Relaxed structures: Zr3Mo

In Zr3Mo, every Zr atom was replaced by Mn, Nb or Ta. Each began in the structure of Zr3Mo, and the atoms and the lattice relaxed within its symmetry.

Zr3Mo (Immm), relaxed in OFR2 (VASP):
{"group": "Immm", "cell": {"a": 3.394, "b": 4.93, "c": 9.854}, "sites": [["Mo", "2c", 0, 0, 0.5], ["Zr", "2a", 0, 0, 0], ["Zr", "4j", 0, 0.5, 0.2191]]}

Zr3Mo (Immm), relaxed in HSE03 (our DFT code):
{"group": "Immm", "cell": {"a": 3.413, "b": 4.94, "c": 9.99}, "sites": [["Mo", "2c", 0, 0, 0.5], ["Zr", "2a", 0, 0, 0], ["Zr", "4j", 0, 0.5, 0.2146]]}

Zr3Mo (Immm), relaxed in LDA (SIESTA):
{"group": "Immm", "cell": {"a": 3.352, "b": 4.877, "c": 9.656}, "sites": [["Mo", "2c", 0, 0, 0.5], ["Zr", "2a", 0, 0, 0], ["Zr", "4j", 0, 0.5, 0.2229]]}

Mn3Mo (Immm), spin-polarized, relaxed in OFR2 (VASP):
{"group": "Immm", "cell": {"a": 3.087, "b": 3.98, "c": 7.886}, "sites": [["Mn", "2a", 0, 0, 0], ["Mn", "4j", 0, 0.5, 0.2524], ["Mo", "2c", 0, 0, 0.5]]}

Nb3Mo (Immm), relaxed in PBEsol (our DFT code):
{"group": "Immm", "cell": {"a": 3.221, "b": 4.537, "c": 9.243}, "sites": [["Mo", "2c", 0, 0, 0.5], ["Nb", "2a", 0, 0, 0], ["Nb", "4j", 0, 0.5, 0.2424]]}

Nb3Mo (Immm), relaxed in OFR2 (VASP):
{"group": "Immm", "cell": {"a": 3.23, "b": 4.537, "c": 9.296}, "sites": [["Mo", "2c", 0, 0, 0.5], ["Nb", "2a", 0, 0, 0], ["Nb", "4j", 0, 0.5, 0.2419]]}

Nb3Mo (Immm), relaxed in HSE03 (our DFT code):
{"group": "Immm", "cell": {"a": 3.239, "b": 4.519, "c": 9.381}, "sites": [["Mo", "2c", 0, 0, 0.5], ["Nb", "2a", 0, 0, 0], ["Nb", "4j", 0, 0.5, 0.2395]]}

Nb3Mo (Immm), relaxed in HSE06 (our DFT code):
{"group": "Immm", "cell": {"a": 3.237, "b": 4.504, "c": 9.409}, "sites": [["Mo", "2c", 0, 0, 0.5], ["Nb", "2a", 0, 0, 0], ["Nb", "4j", 0, 0.5, 0.2391]]}

Nb3Mo (Immm), relaxed in LDA (SIESTA):
{"group": "Immm", "cell": {"a": 3.207, "b": 4.524, "c": 9.175}, "sites": [["Mo", "2c", 0, 0, 0.5], ["Nb", "2a", 0, 0, 0], ["Nb", "4j", 0, 0.5, 0.2431]]}

Ta3Mo (Immm), relaxed in OFR2 (VASP):
{"group": "Immm", "cell": {"a": 3.225, "b": 4.616, "c": 9.21}, "sites": [["Mo", "2c", 0, 0, 0.5], ["Ta", "2a", 0, 0, 0], ["Ta", "4j", 0, 0.5, 0.2395]]}

Ta3Mo (Immm), relaxed in HSE03 (our DFT code):
{"group": "Immm", "cell": {"a": 3.239, "b": 4.642, "c": 9.246}, "sites": [["Mo", "2c", 0, 0, 0.5], ["Ta", "2a", 0, 0, 0], ["Ta", "4j", 0, 0.5, 0.2368]]}

Ta3Mo (Immm), relaxed in HSE06 (our DFT code):
{"group": "Immm", "cell": {"a": 3.238, "b": 4.647, "c": 9.237}, "sites": [["Mo", "2c", 0, 0, 0.5], ["Ta", "2a", 0, 0, 0], ["Ta", "4j", 0, 0.5, 0.2362]]}

Ta3Mo (Immm), held on the lattice of Zr3Mo, relaxed in r2SCAN (our DFT code):
{"group": "Immm", "cell": {"a": 3.421, "b": 4.952, "c": 9.955}, "sites": [["Mo", "2c", 0, 0, 0.5], ["Ta", "2a", 0, 0, 0], ["Ta", "4j", 0, 0.5, 0.2343]]}

Ta3Mo (Immm), held on the lattice of Zr3Mo, relaxed in PBEsol (our DFT code):
{"group": "Immm", "cell": {"a": 3.373, "b": 4.909, "c": 9.76}, "sites": [["Mo", "2c", 0, 0, 0.5], ["Ta", "2a", 0, 0, 0], ["Ta", "4j", 0, 0.5, 0.2364]]}

Ta3Mo (Immm), held on the lattice of Zr3Mo, relaxed in OFR2 (VASP):
{"group": "Immm", "cell": {"a": 3.394, "b": 4.93, "c": 9.854}, "sites": [["Mo", "2c", 0, 0, 0.5], ["Ta", "2a", 0, 0, 0], ["Ta", "4j", 0, 0.5, 0.2355]]}

Ta3Mo (Immm), held on the lattice of Zr3Mo, relaxed in HSE03 (our DFT code):
{"group": "Immm", "cell": {"a": 3.412, "b": 4.941, "c": 9.992}, "sites": [["Mo", "2c", 0, 0, 0.5], ["Ta", "2a", 0, 0, 0], ["Ta", "4j", 0, 0.5, 0.232]]}

Ta3Mo (Immm), held on the lattice of Zr3Mo, relaxed in HSE06 (our DFT code):
{"group": "Immm", "cell": {"a": 3.414, "b": 4.933, "c": 10.004}, "sites": [["Mo", "2c", 0, 0, 0.5], ["Ta", "2a", 0, 0, 0], ["Ta", "4j", 0, 0.5, 0.2314]]}
